Orthorhombic Lu3ScTe3O4 from first principles

This crystal was derived from Y4S3O4 (Amm2; itself a constructed crystal) by replacing Y by Lu, then replacing 25% of the Lu by Sc in an ordered pattern, then replacing S by Te.

How was it computed?
Our DFT code relaxed the cell in r2SCAN, with our DFT code's soft PAW datasets, plane waves to 500 eV, Gaussian smearing of 0.02 eV. A copy was also relaxed with PBEsol (our DFT code) and the machine-learned potential SevenNet-l3i5.

Computing times, on virtual CPUs of a shared AMD EPYC server
Method | k-points | One run
r2SCAN (our DFT code) | 3×8×8 | 2.4 min on 1 CPU
PBEsol (our DFT code) | 3×8×8 | 76 s on 1 CPU
TASK (GPAW) | 3×8×8 | not given
r2SCAN+D3(BJ)-ATM (our DFT code) | 3×8×8 | 2.2 min on 2 CPUs
HSE06 (our DFT code) | 2×4×4 | 66 s on 2 CPUs
N12-SX (VASP) | 2×4×4 | not given
SevenNet-l3i5 | n/a | under 1 s on 1 CPU
One run is the wall time to compute the 11-atom cell from scratch, at fixed geometry with those k-points, plus any analysis of its bands, orbitals and charges, which differs between methods.

A machine-learned potential finds that this structure, once disturbed, distorts and gains at least 29 meV per atom.

What does the calculation predict?
Property | r2SCAN | PBEsol | SevenNet-l3i5
Formation energy (eV/atom) | −2.721 | −2.521 | −2.553
Volume per atom (Å³) | 19.03 | 18.49 | 19.15
Highest TO phonon at Γ (cm⁻¹) | n/a | 478 | 439

It has no band gap in r2SCAN.

What is known of its stability?
At 0 K, PBEsol finds it unstable against strain.

Where are the atoms?
The crystal is orthorhombic (Amm2). Its primitive cell in POSCAR format:
Lu3ScTe3O4
1.0
8.7472 0 0
0 1.9066 6.2747
0 -1.9066 6.2747
O Te Sc Lu
4 3 1 3
Direct
0 0.6026 0.6026
0.5 0.6076 0.6076
0.2398 0.0804 0.0804
0.7602 0.0804 0.0804
0 0.3411 0.3411
0.3362 0.3495 0.3495
0.6638 0.3495 0.3495
0 0.0303 0.0303
0.5 0.0176 0.0176
0.2459 0.666 0.666
0.7541 0.666 0.666

Sc has 4 O at 2.11 to 2.19 and 2 Te at 3.05 Å.